Relaxed structures from a DFT study of Se on Si's site next to interstitial O in Si (Fd-3m)

They can include metastable forms, forms that only their symmetry keeps from distorting, and reference structures, such as a clean host or a free molecule. Many lattices were held, and may come from another functional. Learned potentials proposed many of the starting structures, and made any amorphous part.

A supercell with the defect (1 O, 1 Se and 215 Si atoms, charge +2), relaxed in r2SCAN:
217
Lattice="16.3327 0 0 0 0 16.3327 0 -16.3327 0" pbc="T T T"
Si 0.676 -15.656 0.68
Si 6.111 -15.649 0.69
Si 11.548 -15.637 0.712
Si 3.398 -12.93 0.682
Si 8.837 -12.922 0.69
Si 14.289 -12.883 0.728
Si 0.682 -10.213 0.676
Si 6.122 -10.206 0.682
Si 11.562 -10.191 0.694
Si 3.404 -7.487 0.678
Si 8.845 -7.48 0.682
Si 14.289 -7.485 0.679
Si 0.678 -4.764 0.679
Si 6.128 -4.764 0.678
Si 11.572 -4.763 0.675
Si 3.402 -2.042 0.681
Si 8.821 -2.038 0.707
Si 14.283 -2.042 0.691
Si 4.757 -14.287 2.046
Si 15.65 -14.288 2.042
Si 2.04 -11.569 2.041
Si 7.481 -11.563 2.047
Si 15.653 -8.85 2.036
Si 4.764 -8.845 2.041
Si 10.202 -8.836 2.049
Si 2.044 -6.127 2.034
Si 7.486 -6.121 2.041
Si 12.929 -6.125 2.039
Si 4.768 -3.402 2.036
Si 10.209 -3.401 2.038
Si 15.651 -3.405 2.04
Si 2.042 -0.68 2.038
Si 12.923 -0.676 2.045
Si 10.191 -14.278 2.064
Si 12.92 -11.539 2.069
Si 7.471 -0.675 2.056
Si 3.401 -15.654 3.402
Si 8.837 -15.649 3.416
Si 14.288 -15.65 3.399
Si 0.681 -12.932 3.4
Si 6.123 -12.929 3.405
Si 11.562 -12.92 3.413
Si 3.404 -10.21 3.399
Si 8.845 -10.206 3.406
Si 14.292 -10.2 3.414
Si 0.687 -7.493 3.392
Si 6.128 -7.487 3.4
Si 11.568 -7.482 3.405
Si 3.412 -4.771 3.39
Si 8.85 -4.764 3.399
Si 14.292 -4.769 3.398
Si 0.685 -2.046 3.394
Si 6.124 -2.045 3.404
Si 11.566 -2.042 3.402
Si 15.653 -6.138 4.748
Si 2.054 -3.408 4.742
Si 15.655 -0.682 4.745
Si 2.047 -14.286 4.758
Si 7.482 -14.287 4.77
Si 12.93 -14.29 4.761
Si 4.765 -11.567 4.762
Si 10.204 -11.565 4.771
Si 15.657 -11.573 4.762
Si 2.045 -8.85 4.758
Si 12.927 -8.851 4.76
Si 7.487 -8.845 4.764
Si 4.769 -6.127 4.758
Si 10.207 -6.122 4.763
Si 7.492 -3.402 4.759
Si 12.924 -3.412 4.754
Si 4.775 -0.676 4.752
Si 10.207 -0.684 4.765
Si 0.682 -15.659 6.102
Si 6.126 -15.654 6.127
Si 11.566 -15.644 6.122
Si 3.405 -12.931 6.122
Si 8.845 -12.929 6.129
Si 14.281 -12.929 6.123
Si 0.685 -10.214 6.118
Si 6.128 -10.21 6.123
Si 11.567 -10.208 6.128
Si 3.412 -7.495 6.115
Si 8.85 -7.487 6.123
Si 14.299 -7.511 6.102
Si 0.707 -4.787 6.095
Si 6.138 -4.771 6.115
Si 11.568 -4.764 6.125
Si 3.434 -2.06 6.094
Si 8.847 -2.042 6.126
Si 14.298 -2.049 6.096
Si 12.925 -6.17 7.442
Si 15.642 -3.443 7.437
Si 2.1 -0.658 7.428
Si 4.769 -14.286 7.481
Si 10.206 -14.295 7.49
Si 15.683 -14.279 7.474
Si 2.05 -11.567 7.478
Si 7.487 -11.569 7.487
Si 12.93 -11.57 7.489
Si 4.77 -8.85 7.483
Si 15.656 -8.862 7.474
Si 10.207 -8.848 7.486
Si 2.052 -6.141 7.476
Si 7.493 -6.127 7.483
Si 4.785 -3.408 7.474
Si 10.206 -3.402 7.488
Si 7.489 -0.68 7.486
Si 12.92 -0.716 7.463
Si 0.838 -2.166 8.689
Si 3.425 -15.659 8.846
Si 14.207 -15.581 8.769
Si 0.679 -12.911 8.848
Si 6.128 -12.932 8.847
Si 11.572 -12.94 8.844
Si 3.41 -10.214 8.843
Si 8.852 -10.213 8.846
Si 14.29 -10.208 8.844
Si 0.697 -7.516 8.83
Si 6.136 -7.493 8.84
Si 11.569 -7.491 8.847
Si 14.321 -4.857 8.78
Si 3.432 -4.787 8.82
Si 8.848 -4.764 8.849
Si 6.134 -2.046 8.843
Si 8.848 -15.656 8.852
Si 11.56 -2.032 8.857
Si 12.925 -3.515 10.077
Se 15.777 -0.739 10.083
Si 2.054 -14.279 10.177
Si 7.486 -14.288 10.21
Si 4.766 -11.573 10.203
Si 10.209 -11.572 10.213
Si 15.649 -11.561 10.211
Si 2.053 -8.862 10.204
Si 7.492 -8.85 10.207
Si 12.928 -8.852 10.206
Si 15.668 -6.171 10.192
Si 4.78 -6.138 10.207
Si 10.211 -6.122 10.207
Si 2.091 -3.443 10.219
Si 7.488 -3.405 10.209
Si 4.783 -0.682 10.205
Si 10.2 -0.673 10.236
Si 12.907 -14.293 10.27
Si 14.461 -2.383 11.398
Si 0.748 -4.857 11.54
Si 6.128 -15.65 11.572
Si 11.436 -15.552 11.622
Si 3.404 -12.929 11.579
Si 8.799 -12.883 11.571
Si 14.282 -12.907 11.577
Si 0.683 -10.208 11.57
Si 6.114 -10.2 11.569
Si 11.564 -10.206 11.571
Si 3.425 -7.511 11.561
Si 8.848 -7.485 11.571
Si 14.293 -7.502 11.567
Si 6.129 -4.769 11.568
Si 11.58 -4.768 11.579
Si 3.431 -2.049 11.562
Si 8.837 -2.042 11.577
Si 0.758 -15.581 11.653
O 13.734 -1.159 12.12
Si 4.767 -14.29 12.93
Si 2.038 -11.57 12.93
Si 12.916 -11.558 12.944
Si 7.459 -11.539 12.94
Si 4.768 -8.852 12.934
Si 15.654 -8.852 12.932
Si 10.205 -8.845 12.932
Si 2.086 -6.17 12.936
Si 7.489 -6.125 12.931
Si 12.936 -6.139 12.924
Si 15.783 -3.515 12.934
Si 4.774 -3.412 12.936
Si 10.213 -3.388 12.93
Si 2.064 -0.716 12.94
Si 7.482 -0.676 12.937
Si 15.59 -14.293 12.953
Si 10.116 -14.202 12.973
Si 12.701 -0.423 13.159
Si 3.405 -15.644 14.294
Si 8.815 -15.637 14.313
Si 0.683 -12.94 14.287
Si 6.114 -12.92 14.298
Si 11.544 -12.894 14.316
Si 3.399 -10.208 14.293
Si 8.834 -10.191 14.298
Si 14.289 -10.206 14.296
Si 0.68 -7.491 14.291
Si 6.122 -7.482 14.292
Si 11.567 -7.488 14.293
Si 3.403 -4.764 14.292
Si 8.853 -4.763 14.288
Si 14.281 -4.768 14.28
Si 0.67 -2.032 14.3
Si 6.125 -2.042 14.294
Si 14.238 -15.553 14.424
Si 11.502 -2.024 14.358
Si 15.653 -6.122 15.649
Si 12.93 -3.388 15.647
Si 2.037 -14.295 15.654
Si 7.464 -14.278 15.67
Si 12.887 -14.201 15.744
Si 4.756 -11.565 15.656
Si 15.647 -11.572 15.651
Si 10.189 -11.54 15.672
Si 2.041 -8.848 15.653
Si 7.479 -8.836 15.658
Si 12.928 -8.845 15.655
Si 4.764 -6.122 15.653
Si 10.209 -6.123 15.651
Si 2.04 -3.402 15.654
Si 7.49 -3.401 15.651
Si 4.762 -0.684 15.653
Si 10.159 -0.655 15.701
Si 15.624 -0.673 15.661
